Relaxed structures: F-43m NbFeSb(100) on I4mm Pb2ZrTiO6(110) [perovskite (100)]

2 cells of NbFeSb(100) on 1 of Pb2ZrTiO6(110), with [001] along [1-11]; the film is strained by −0.9% and −3.9% in the plane and +1.5% along its normal. The learned potential PET-MAD placed the film on the substrate, for up to three pairs of terminations. DFT then relaxed up to 6 Å on each side of the interface, with the rest of the substrate held and the rest of the film rigid, and the same atoms of each slab alone.

The interface (16 Fe, 16 Nb, 30 O, 10 Pb, 16 Sb, 5 Ti and 5 Zr atoms), relaxed in r2SCAN+rVV10:
98
Lattice="5.7721 0 0 -0.1768 5.7694 0 0 0 57.6" pbc="T T F"
Pb 1.294 1.429 7.306
O 4.803 1.557 7.279
O 1.717 3.702 7.408
Pb 4.093 3.868 7.38
Ti 1.471 4.09 9.231
O -0.027 5.159 9.172
O 2.817 5.53 9.195
Zr 4.496 1.132 9.273
O 3.432 2.859 9.33
O 0.627 2.264 9.374
O 1.743 3.917 11.241
Pb 4.185 4.1 11.334
O 4.72 1.108 11.362
Pb 1.432 1.331 11.389
Ti 4.495 1.239 13.319
O 0.276 2.449 13.319
O 3.178 2.515 13.319
Zr 1.508 4.136 13.319
O 3.156 5.418 13.319
O 0.105 5.496 13.319
O 4.691 1.049 15.27
Pb 1.448 1.395 15.329
Pb 4.246 4.279 15.329
O 1.716 3.934 15.387
Zr 4.482 1.251 17.338
O 0.358 2.534 17.338
O 3.08 2.611 17.338
Ti 1.52 4.124 17.338
O 3.074 5.334 17.338
O 0.204 5.4 17.338
Pb 1.448 1.395 19.347
O 1.716 3.934 19.288
Pb 4.246 4.279 19.347
O 4.691 1.049 19.406
O 0.287 2.448 21.303
O 3.188 2.508 21.346
Zr 1.519 4.131 21.347
Ti 4.509 1.259 21.363
O 3.175 5.412 21.384
O 0.122 5.494 21.37
O 4.755 1.082 23.341
Pb 1.467 1.357 23.27
O 1.723 3.869 23.416
Pb 4.254 4.382 23.365
O 2.976 5.514 25.016
O 0.498 2.416 25.185
Ti 1.589 4.162 25.315
Zr 4.549 1.248 25.446
O 0.161 5.355 25.666
O 3.157 2.8 25.758
Fe 1.604 1.834 26.709
Nb 0.212 0.104 27.925
Sb 3.122 0.229 28.089
Nb 3.039 3.157 28.05
Sb 0.09 3.06 28.207
Fe 1.535 4.544 29.6
Fe 4.462 1.648 29.654
Sb 0.212 0.213 31.054
Nb 3.096 0.218 31.119
Nb 0.118 3.098 31.142
Sb 3.001 3.106 31.086
Fe 1.608 1.659 32.614
Fe 4.405 4.543 32.614
Nb 0.209 0.218 34.111
Sb 3.095 0.217 34.09
Sb 0.12 3.101 34.09
Nb 3.007 3.102 34.111
Fe 4.494 1.659 35.613
Fe 1.519 4.543 35.613
Sb 0.208 0.217 37.09
Nb 3.096 0.218 37.11
Nb 0.121 3.102 37.11
Sb 3.006 3.101 37.09
Fe 1.608 1.659 38.612
Fe 4.405 4.543 38.612
Nb 0.209 0.218 40.11
Sb 3.095 0.217 40.089
Sb 0.12 3.101 40.089
Nb 3.007 3.102 40.11
Fe 4.494 1.659 41.611
Fe 1.519 4.543 41.611
Sb 0.208 0.217 43.088
Nb 3.096 0.218 43.109
Nb 0.121 3.102 43.109
Sb 3.006 3.101 43.088
Fe 1.608 1.659 44.611
Fe 4.405 4.543 44.611
Sb 3.1 0.219 46.039
Sb 0.121 3.107 46.04
Nb 0.216 0.223 46.152
Nb 3.007 3.102 46.152
Fe 4.497 1.662 47.582
Fe 1.523 4.547 47.58
Nb 3.254 0.068 48.944
Nb -0.034 3.258 48.951
Sb 0.39 0.405 49.284
Sb 2.83 2.92 49.285
Fe 4.411 4.546 50.338

The strained slab of F-43m NbFeSb(100) alone (16 Fe, 16 Nb and 16 Sb atoms), relaxed in r2SCAN+rVV10:
48
Lattice="5.7721 0 0 -0.1768 5.7694 0 0 0 38.4" pbc="T T F"
Fe 1.673 1.646 7.495
Sb 3.293 0.077 8.535
Sb 0.055 3.218 8.536
Nb 0.368 0.301 8.801
Nb 2.98 2.993 8.802
Fe 4.56 1.647 10.218
Fe 1.586 4.531 10.218
Sb 0.272 0.2 11.716
Nb 3.159 0.206 11.661
Nb 0.189 3.087 11.661
Sb 3.077 3.093 11.716
Fe 1.674 1.646 13.204
Fe 4.472 4.531 13.204
Nb 0.276 0.205 14.701
Sb 3.161 0.204 14.68
Sb 0.187 3.089 14.68
Nb 3.074 3.09 14.701
Fe 4.561 1.646 16.203
Fe 1.586 4.531 16.203
Sb 0.275 0.204 17.679
Nb 3.162 0.205 17.7
Nb 0.188 3.09 17.7
Sb 3.073 3.089 17.679
Fe 1.674 1.646 19.202
Fe 4.472 4.531 19.202
Nb 0.276 0.205 20.699
Sb 3.161 0.204 20.678
Sb 0.187 3.089 20.678
Nb 3.074 3.09 20.699
Fe 4.561 1.646 22.201
Fe 1.586 4.531 22.201
Sb 0.275 0.204 23.677
Nb 3.162 0.205 23.698
Nb 0.188 3.09 23.698
Sb 3.073 3.089 23.677
Fe 1.674 1.646 25.2
Fe 4.472 4.531 25.2
Sb 3.167 0.207 26.628
Sb 0.188 3.095 26.63
Nb 0.282 0.211 26.742
Nb 3.074 3.09 26.741
Fe 4.563 1.65 28.172
Fe 1.59 4.535 28.17
Nb 3.32 0.056 29.534
Nb 0.033 3.246 29.541
Sb 0.456 0.393 29.874
Sb 2.897 2.908 29.875
Fe 4.478 4.534 30.927

The interface (16 Fe, 16 Nb, 30 O, 10 Pb, 16 Sb, 5 Ti and 5 Zr atoms), relaxed in r2SCAN+rVV10:
98
Lattice="5.7721 0 0 -0.1768 5.7694 0 0 0 57.6" pbc="T T F"
O 0.216 2.483 7.049
O 3.178 2.519 7.136
Zr 1.514 4.131 7.133
O 0.097 5.491 7.114
O 3.113 5.479 7.057
Ti 4.5 1.241 7.233
Pb 1.519 1.359 8.926
Pb 4.305 4.229 8.901
O 4.66 1.079 9.028
O 1.671 3.965 9.08
Zr 4.483 1.246 11.109
O 0.354 2.541 11.098
O 3.076 2.591 11.061
Ti 1.515 4.126 11.101
O 3.079 5.32 11.094
O 0.221 5.396 11.084
O 1.716 3.934 13.025
O 4.691 1.049 13.143
Pb 1.448 1.395 13.084
Pb 4.246 4.279 13.084
Ti 4.495 1.239 15.094
O 0.276 2.449 15.094
O 3.178 2.515 15.094
Zr 1.508 4.136 15.094
O 3.156 5.418 15.094
O 0.105 5.496 15.094
O 4.691 1.049 17.044
Pb 1.448 1.395 17.103
Pb 4.246 4.279 17.103
O 1.716 3.934 17.162
Zr 4.482 1.251 19.112
O 0.358 2.534 19.112
O 3.08 2.611 19.112
Ti 1.52 4.124 19.112
O 3.074 5.334 19.112
O 0.204 5.4 19.112
Pb 1.477 1.396 21.059
O 1.677 3.936 21.062
Pb 4.353 4.334 21.13
O 4.709 1.012 21.181
O 0.428 2.307 23.046
Zr 1.577 4.095 23.124
O -0.062 5.241 23.132
Ti 4.518 1.307 23.166
O 3.327 2.692 23.166
O 3.016 5.572 23.206
O 4.854 1.07 25.014
Pb 4.441 4.508 25.027
Pb 1.377 1.403 25.195
O 1.405 3.862 25.211
Fe 1.405 4.008 27.018
Sb 3.008 2.561 28.307
Sb -0.096 5.556 28.305
Nb 0.084 2.634 28.436
Nb 2.814 5.474 28.475
Fe 1.54 1.175 29.91
Fe 4.323 4.08 29.914
Sb 0.047 2.628 31.394
Nb 2.935 2.627 31.383
Nb -0.042 5.513 31.382
Sb 2.846 5.513 31.409
Fe 4.422 1.186 32.904
Fe 1.447 4.07 32.904
Nb 0.049 2.629 34.401
Sb 2.934 2.628 34.38
Sb -0.041 5.513 34.38
Nb 2.847 5.514 34.401
Fe 1.536 1.186 35.903
Fe 4.333 4.07 35.903
Sb 0.048 2.628 37.38
Nb 2.935 2.629 37.401
Nb -0.039 5.514 37.401
Sb 2.845 5.513 37.38
Fe 4.422 1.186 38.903
Fe 1.447 4.07 38.903
Nb 0.049 2.629 40.4
Sb 2.934 2.628 40.379
Sb -0.041 5.513 40.379
Nb 2.847 5.514 40.4
Fe 1.536 1.186 41.902
Fe 4.333 4.07 41.902
Sb 0.048 2.628 43.378
Nb 2.935 2.629 43.399
Nb -0.039 5.514 43.399
Sb 2.845 5.513 43.378
Fe 4.422 1.186 44.901
Fe 1.447 4.07 44.901
Sb 2.939 2.631 46.329
Sb -0.039 5.519 46.33
Nb 0.055 2.635 46.442
Nb 2.847 5.514 46.442
Fe 1.54 1.19 47.87
Fe 4.336 4.074 47.872
Nb 3.093 2.48 49.234
Nb 5.578 5.67 49.241
Sb 0.229 2.817 49.575
Sb 2.669 5.332 49.575
Fe 4.427 1.189 50.628
